Relaxed structures: P-3m1 Pr2O2S(01-11) on Fm-3m LiCl(100)

4 cells of Pr2O2S(01-11) on 10 of LiCl(100), with [2-1-10] along [01-3]; the film is strained by +4.5% and +0.5% in the plane and −1.4% along its normal. The learned potential PET-MAD placed the film on the substrate, for up to three pairs of terminations. DFT then relaxed up to 6 Å on each side of the interface, with the rest of the substrate held and the rest of the film rigid, and the same atoms of each slab alone.

The interface (80 Cl, 80 Li, 48 O, 48 Pr and 24 S atoms), relaxed in r2SCAN+rVV10:
280
Lattice="3.5939 7.1879 0 -14.3757 7.1879 0 0 0 50.4" pbc="T T F"
Cl -3.591 3.591 6.615
Cl 0.003 3.591 6.615
Cl -10.779 7.185 6.615
Cl -7.185 7.185 6.615
Cl -3.591 7.185 6.615
Cl 0.003 7.185 6.615
Cl -10.779 10.779 6.615
Cl -7.185 10.779 6.615
Cl -3.591 10.779 6.615
Cl -10.779 14.373 6.615
Li -1.794 1.8 6.791
Li -8.982 5.394 6.791
Li -5.388 5.394 6.791
Li -1.794 5.394 6.791
Li 1.8 5.394 6.791
Li -12.576 8.988 6.791
Li -8.982 8.988 6.791
Li -5.388 8.988 6.791
Li -1.794 8.988 6.791
Li -8.982 12.582 6.791
Cl -1.797 1.794 9.222
Li -7.179 3.6 9.156
Li -3.585 3.6 9.156
Li 0.009 3.6 9.156
Cl -8.985 5.388 9.222
Cl -5.391 5.388 9.222
Cl -1.797 5.388 9.222
Cl 1.797 5.388 9.222
Li -14.367 7.194 9.156
Li -10.773 7.194 9.156
Li -7.179 7.194 9.156
Li -3.585 7.194 9.156
Li 0.009 7.194 9.156
Cl -12.579 8.982 9.222
Cl -8.985 8.982 9.222
Cl -5.391 8.982 9.222
Cl -1.797 8.982 9.222
Li -10.773 10.788 9.156
Li -7.179 10.788 9.156
Cl -8.985 12.576 9.222
Cl 0 0 11.74
Li -1.797 1.797 11.74
Cl -7.188 3.594 11.74
Cl -3.594 3.594 11.74
Cl 0 3.594 11.74
Li -8.985 5.391 11.74
Li -5.391 5.391 11.74
Li -1.797 5.391 11.74
Li 1.797 5.391 11.74
Cl -10.782 7.188 11.74
Cl -7.188 7.188 11.74
Cl -3.594 7.188 11.74
Cl 0 7.188 11.74
Li -12.579 8.985 11.74
Li -8.985 8.985 11.74
Li -5.391 8.985 11.74
Li -1.797 8.985 11.74
Cl -10.782 10.782 11.74
Cl -7.188 10.782 11.74
Li -8.985 12.579 11.74
Li 0 0 14.282
Cl -1.797 1.797 14.282
Li -7.188 3.594 14.282
Li -3.594 3.594 14.282
Li 0 3.594 14.282
Cl -8.985 5.391 14.282
Cl -5.391 5.391 14.282
Cl -1.797 5.391 14.282
Cl 1.797 5.391 14.282
Li -10.782 7.188 14.282
Li -7.188 7.188 14.282
Li -3.594 7.188 14.282
Li 0 7.188 14.282
Cl -12.579 8.985 14.282
Cl -8.985 8.985 14.282
Cl -5.391 8.985 14.282
Cl -1.797 8.985 14.282
Li -10.782 10.782 14.282
Li -7.188 10.782 14.282
Cl -8.985 12.579 14.282
Cl 0 0 16.823
Li -1.797 1.797 16.823
Cl -7.188 3.594 16.823
Cl -3.594 3.594 16.823
Cl 0 3.594 16.823
Li -8.985 5.391 16.823
Li -5.391 5.391 16.823
Li -1.797 5.391 16.823
Li 1.797 5.391 16.823
Cl -10.782 7.188 16.823
Cl -7.188 7.188 16.823
Cl -3.594 7.188 16.823
Cl 0 7.188 16.823
Li -12.579 8.985 16.823
Li -8.985 8.985 16.823
Li -5.391 8.985 16.823
Li -1.797 8.985 16.823
Cl -10.782 10.782 16.823
Cl -7.188 10.782 16.823
Li -8.985 12.579 16.823
Li 0 0 19.364
Cl -1.797 1.797 19.364
Li -7.188 3.594 19.364
Li -3.594 3.594 19.364
Li 0 3.594 19.364
Cl -8.985 5.391 19.364
Cl -5.391 5.391 19.364
Cl -1.797 5.391 19.364
Cl 1.797 5.391 19.364
Li -10.782 7.188 19.364
Li -7.188 7.188 19.364
Li -3.594 7.188 19.364
Li 0 7.188 19.364
Cl -12.579 8.985 19.364
Cl -8.985 8.985 19.364
Cl -5.391 8.985 19.364
Cl -1.797 8.985 19.364
Li -10.782 10.782 19.364
Li -7.188 10.782 19.364
Cl -8.985 12.579 19.364
Cl -0.006 3.664 21.83
Li -1.854 5.466 21.801
Li -1.853 8.886 21.789
Li -12.484 9.145 21.849
Li -8.902 9.094 21.835
Li -8.934 12.535 21.819
Li -1.839 1.706 21.921
Cl -3.606 3.545 21.939
Li 1.795 5.467 21.921
Cl -14.272 7.189 21.872
Cl -7.198 7.225 21.935
Cl -0.047 7.18 21.851
Cl -10.784 7.283 21.909
Li -5.395 8.935 21.924
Cl -3.639 10.674 21.855
Cl -10.721 10.852 21.902
Li -5.519 5.309 21.987
Cl -3.622 7.117 22.023
Li -8.891 5.389 22.074
Cl -7.164 10.839 22.051
Li -0.009 3.579 24.142
Li -10.853 7.408 24.229
Li -14.103 7.489 24.193
Cl -1.512 1.795 24.33
Li -3.472 3.195 24.311
Cl 1.693 5.503 24.426
Cl -5.739 4.651 24.548
Cl -12.473 9.269 24.493
Cl -9.068 5.852 24.604
Cl -5.397 8.742 24.756
Cl -2.194 5.153 24.982
Cl -1.211 8.498 25.014
Cl -9.043 9.57 24.997
Cl -8.946 12.988 25.016
Li -10.904 11.22 25.12
Li -4.383 6.368 25.182
Li -3.159 9.794 25.196
Li -6.785 11.096 25.183
Li -7.705 7.686 25.299
Li -0.173 6.452 25.4
O -4.752 6.244 27.023
O -11.167 11.416 26.994
O -3.132 9.829 27.071
O -13.066 7.899 27.32
Pr 1.336 2.952 27.648
Pr -6.65 4.903 27.591
Pr 3.127 6.523 27.641
S 0.086 5.955 27.742
S -7.942 7.634 27.731
Pr -4.917 8.474 27.707
S -6.287 11.261 27.666
S -1.751 2.356 27.794
Pr -2.839 5.194 28.003
Pr -11.1 6.872 28.006
Pr -1.109 8.827 27.994
Pr -9.221 10.46 27.959
O -4.742 3.911 28.699
O -11.039 9.164 28.732
O -9.298 12.704 28.742
O -2.925 7.496 28.757
O 0.884 3.265 29.935
O -7.207 5.059 29.903
O 2.661 6.818 29.927
O -5.422 8.67 29.989
Pr -1.027 1.948 30.609
Pr 0.764 5.549 30.637
Pr -7.311 7.352 30.633
Pr -5.518 10.964 30.625
S -2.235 4.839 30.828
S -10.343 6.59 30.797
S -0.44 8.435 30.826
S -8.53 10.178 30.817
Pr -5.24 4.093 31.012
Pr -3.43 7.686 31.041
Pr -11.536 9.447 31.016
Pr -9.751 13.031 31.025
O -5.341 6.373 31.716
O -13.429 8.149 31.71
O -3.538 9.989 31.718
O -11.638 11.746 31.725
O -1.47 2.183 32.975
O 0.327 5.777 32.975
O -7.759 7.574 32.975
O -5.963 11.168 32.975
Pr -1.581 4.463 33.701
Pr -9.668 6.261 33.701
Pr 0.215 8.057 33.701
Pr -7.871 9.854 33.701
S -4.582 3.739 33.869
S -2.784 7.333 33.869
S -10.871 9.13 33.869
S -9.074 12.724 33.869
Pr 0.506 1.214 34.035
Pr 2.304 4.808 34.035
Pr -5.783 6.605 34.035
Pr -3.986 10.198 34.035
O 0.394 3.493 34.766
O -7.693 5.29 34.766
O 2.191 7.087 34.766
O -5.896 8.884 34.766
O -2.029 4.709 36.024
O -10.115 6.506 36.024
O -0.232 8.303 36.024
O -8.318 10.1 36.024
Pr -3.937 3.395 36.75
Pr -2.14 6.989 36.75
Pr -10.226 8.786 36.75
Pr -8.429 12.38 36.75
S -5.14 6.265 36.918
S -13.226 8.062 36.918
S -3.343 9.859 36.918
S -11.43 11.656 36.918
Pr -0.052 3.739 37.084
Pr -8.138 5.536 37.084
Pr 1.745 7.333 37.084
Pr -6.342 9.13 37.084
O -1.962 2.425 37.815
O -0.165 6.019 37.815
O -8.251 7.816 37.815
O -6.454 11.41 37.815
O -4.384 3.64 39.073
O -2.587 7.234 39.073
O -10.674 9.031 39.073
O -8.877 12.625 39.073
Pr -4.483 5.933 39.785
Pr -12.569 7.73 39.785
Pr -2.686 9.526 39.785
Pr -10.772 11.323 39.785
S 0.596 3.397 39.997
S -7.49 5.194 39.997
S 2.393 6.99 39.997
S -5.693 8.787 39.997
Pr -2.404 2.655 40.199
Pr -0.607 6.249 40.199
Pr -8.693 8.046 40.199
Pr -6.896 11.64 40.199
O -2.525 4.958 40.911
O -10.611 6.755 40.911
O -0.728 8.552 40.911
O -8.814 10.349 40.911
O -4.956 6.175 42.076
O -13.043 7.972 42.076
O -3.159 9.768 42.076
O -11.246 11.565 42.076
Pr 1.29 3.047 42.822
Pr -6.796 4.845 42.822
Pr 3.087 6.641 42.822
Pr -5 8.438 42.822
S -1.694 2.299 43.149
S 0.103 5.893 43.149
S -7.983 7.69 43.149
S -6.186 11.284 43.149
Pr -2.991 5.192 43.231
Pr -11.078 6.989 43.231
Pr -1.194 8.786 43.231
Pr -9.281 10.583 43.231
O -4.867 3.883 43.747
O -3.071 7.477 43.747
O -11.157 9.274 43.747
O -9.36 12.868 43.747

The strained slab of P-3m1 Pr2O2S(01-11) alone (48 O, 48 Pr and 24 S atoms), relaxed in r2SCAN+rVV10:
120
Lattice="3.5939 7.1879 0 -14.3757 7.1879 0 0 0 30.24" pbc="T T F"
O -4.798 6.112 6.821
O -12.885 7.909 6.821
O -3.001 9.706 6.821
O -11.087 11.502 6.821
S -1.701 2.317 7.418
Pr 1.433 2.996 7.364
Pr -6.653 4.793 7.364
S 0.096 5.911 7.418
Pr 3.23 6.59 7.364
S -7.991 7.708 7.418
Pr -4.856 8.387 7.364
S -6.194 11.302 7.418
Pr -2.864 5.144 7.772
Pr -10.95 6.941 7.772
Pr -1.067 8.738 7.772
Pr -9.153 10.535 7.772
O -4.711 3.822 8.494
O -2.914 7.416 8.494
O -11 9.213 8.494
O -9.203 12.806 8.494
O 0.914 3.256 9.644
O -7.173 5.053 9.644
O 2.711 6.85 9.644
O -5.376 8.647 9.644
Pr -0.993 1.962 10.333
Pr 0.804 5.556 10.333
Pr -7.282 7.353 10.333
Pr -5.485 10.947 10.333
S -2.207 4.815 10.562
S -10.293 6.612 10.562
S -0.41 8.409 10.562
S -8.496 10.206 10.562
Pr -5.215 4.076 10.763
Pr -3.418 7.67 10.763
Pr -11.505 9.467 10.763
Pr -9.708 13.061 10.763
O -5.313 6.372 11.442
O -13.4 8.169 11.442
O -3.516 9.966 11.442
O -11.603 11.763 11.442
O -1.431 2.179 12.705
O 0.366 5.773 12.705
O -7.72 7.57 12.705
O -5.923 11.164 12.705
Pr -1.542 4.46 13.431
Pr -9.629 6.257 13.431
Pr 0.255 8.054 13.431
Pr -7.832 9.851 13.431
S -4.542 3.735 13.599
S -2.745 7.33 13.599
S -10.832 9.126 13.599
S -9.035 12.72 13.599
Pr 0.546 1.21 13.765
Pr 2.343 4.804 13.765
Pr -5.744 6.601 13.765
Pr -3.947 10.195 13.765
O 0.433 3.49 14.495
O -7.654 5.287 14.495
O 2.23 7.084 14.495
O -5.857 8.88 14.495
O -1.99 4.705 15.754
O -10.076 6.502 15.754
O -0.193 8.299 15.754
O -8.279 10.096 15.754
Pr -3.898 3.391 16.48
Pr -2.101 6.985 16.48
Pr -10.187 8.782 16.48
Pr -8.39 12.376 16.48
S -5.101 6.261 16.648
S -13.187 8.058 16.648
S -3.304 9.855 16.648
S -11.39 11.652 16.648
Pr -0.013 3.735 16.814
Pr -8.099 5.532 16.814
Pr 1.784 7.329 16.814
Pr -6.302 9.126 16.814
O -1.923 2.421 17.544
O -0.126 6.015 17.544
O -8.212 7.812 17.544
O -6.415 11.406 17.544
O -4.345 3.636 18.803
O -2.548 7.23 18.803
O -10.635 9.027 18.803
O -8.838 12.621 18.803
Pr -4.444 5.929 19.515
Pr -12.53 7.726 19.515
Pr -2.647 9.523 19.515
Pr -10.733 11.32 19.515
S 0.635 3.393 19.727
S -7.451 5.19 19.727
S 2.432 6.987 19.727
S -5.654 8.784 19.727
Pr -2.365 2.651 19.929
Pr -0.568 6.245 19.929
Pr -8.654 8.042 19.929
Pr -6.857 11.636 19.929
O -2.486 4.954 20.64
O -10.572 6.751 20.64
O -0.689 8.548 20.64
O -8.775 10.345 20.64
O -4.917 6.171 21.806
O -13.004 7.968 21.806
O -3.12 9.765 21.806
O -11.207 11.562 21.806
Pr 1.329 3.044 22.552
Pr -6.757 4.841 22.552
Pr 3.126 6.638 22.552
Pr -4.96 8.435 22.552
S -1.655 2.295 22.879
S 0.142 5.889 22.879
S -7.944 7.686 22.879
S -6.147 11.28 22.879
Pr -2.952 5.188 22.96
Pr -11.039 6.985 22.96
Pr -1.155 8.782 22.96
Pr -9.242 10.579 22.96
O -4.828 3.879 23.477
O -3.031 7.473 23.477
O -11.118 9.27 23.477
O -9.321 12.864 23.477
